Relaxed structures: Ir(001) on SnO2(110) (rutile structure)

The metal film is strained to fit the substrate, and the learned potential PET-MAD placed it. DFT then relaxed the substrate's upper half and the film's two nearest planes, with the rest of the film rigid.

The substrate's slab alone (48 O and 24 Sn atoms), relaxed in r2SCAN+rVV10:
72
Lattice="0 -6.3949 0 13.4236 -3.1974 0 0 0 27.6516" pbc="T T F"
O 3.355 -6.395 5.5
O 10.067 -6.395 5.5
O 3.355 -3.197 5.5
O 10.067 -3.197 5.5
O 7.956 -7.994 6.657
Sn 10.068 -7.994 6.673
O 12.179 -7.994 6.657
O 1.244 -4.796 6.657
Sn 3.356 -4.796 6.673
O 5.467 -4.796 6.657
O 7.956 -4.796 6.657
Sn 10.068 -4.796 6.673
O 12.179 -4.796 6.657
O 1.244 -1.599 6.657
Sn 3.356 -1.599 6.673
O 5.467 -1.599 6.657
Sn 6.712 -6.395 6.886
Sn 0 -3.198 6.886
Sn 6.712 -3.198 6.886
Sn 0 0 6.886
O 3.356 -6.395 8.12
O 10.068 -6.395 8.12
O 3.356 -3.198 8.12
O 10.068 -3.198 8.12
O 6.712 -6.395 8.879
O 0 -3.197 8.879
O 6.712 -3.197 8.879
O 0 0 8.879
O 8.764 -7.994 10.178
O 11.371 -7.994 10.178
Sn 3.356 -6.395 10.178
Sn 10.068 -6.395 10.178
Sn 0 -4.796 10.178
O 2.052 -4.796 10.178
O 4.66 -4.796 10.178
Sn 6.712 -4.796 10.178
O 8.764 -4.796 10.178
O 11.371 -4.796 10.178
Sn 3.356 -3.197 10.178
Sn 10.068 -3.197 10.178
Sn 0 -1.599 10.178
O 2.052 -1.599 10.178
O 4.66 -1.599 10.178
Sn 6.712 -1.599 10.178
O 6.712 -6.395 11.476
O 0 -3.197 11.476
O 6.712 -3.197 11.476
O 0 0 11.476
O 3.355 -6.395 12.235
O 10.066 -6.395 12.235
O 3.355 -3.197 12.235
O 10.066 -3.197 12.235
Sn 6.71 -6.395 13.468
Sn -0.001 -3.198 13.468
Sn 6.71 -3.197 13.468
Sn -0.001 0 13.468
O 7.955 -7.994 13.698
Sn 10.066 -7.994 13.682
O 12.178 -7.994 13.697
O 1.243 -4.796 13.698
Sn 3.355 -4.796 13.682
O 5.466 -4.796 13.697
O 7.955 -4.796 13.698
Sn 10.066 -4.796 13.682
O 12.178 -4.796 13.697
O 1.243 -1.599 13.698
Sn 3.355 -1.599 13.682
O 5.466 -1.599 13.697
O 3.355 -6.395 14.854
O 10.067 -6.395 14.854
O 3.355 -3.197 14.854
O 10.067 -3.197 14.854

The strained film alone (44 Ir atoms), relaxed in r2SCAN+rVV10:
44
Lattice="0 -6.3949 0 13.4236 -3.1974 0 0 0 27.6516" pbc="T T F"
Ir 13.26 -9.445 16.972
Ir 9.6 -7.992 16.972
Ir 12.04 -6.829 16.972
Ir 5.939 -6.538 16.972
Ir 8.379 -5.376 16.972
Ir 2.277 -5.085 16.972
Ir 10.82 -4.213 16.972
Ir 4.718 -3.922 16.972
Ir 7.159 -2.76 16.972
Ir 1.057 -2.469 16.972
Ir 3.498 -1.306 16.972
Ir 11.431 -8.718 18.728
Ir 7.77 -7.265 18.728
Ir 10.211 -6.102 18.728
Ir 4.109 -5.811 18.728
Ir 12.651 -4.939 18.728
Ir 6.55 -4.649 18.728
Ir 0.448 -4.358 18.728
Ir 8.99 -3.486 18.728
Ir 2.889 -3.195 18.728
Ir 5.329 -2.033 18.728
Ir 1.668 -0.579 18.728
Ir 13.261 -9.444 20.61
Ir 9.6 -7.991 20.61
Ir 12.041 -6.828 20.61
Ir 5.939 -6.537 20.61
Ir 8.38 -5.375 20.61
Ir 2.279 -5.084 20.61
Ir 10.821 -4.212 20.61
Ir 4.719 -3.921 20.61
Ir 7.16 -2.759 20.61
Ir 1.058 -2.468 20.61
Ir 3.499 -1.305 20.61
Ir 11.431 -8.717 22.527
Ir 7.77 -7.264 22.527
Ir 10.211 -6.101 22.527
Ir 4.109 -5.811 22.527
Ir 12.651 -4.939 22.527
Ir 6.55 -4.648 22.527
Ir 0.448 -4.357 22.527
Ir 8.99 -3.485 22.527
Ir 2.889 -3.195 22.527
Ir 5.329 -2.032 22.527
Ir 1.668 -0.579 22.527
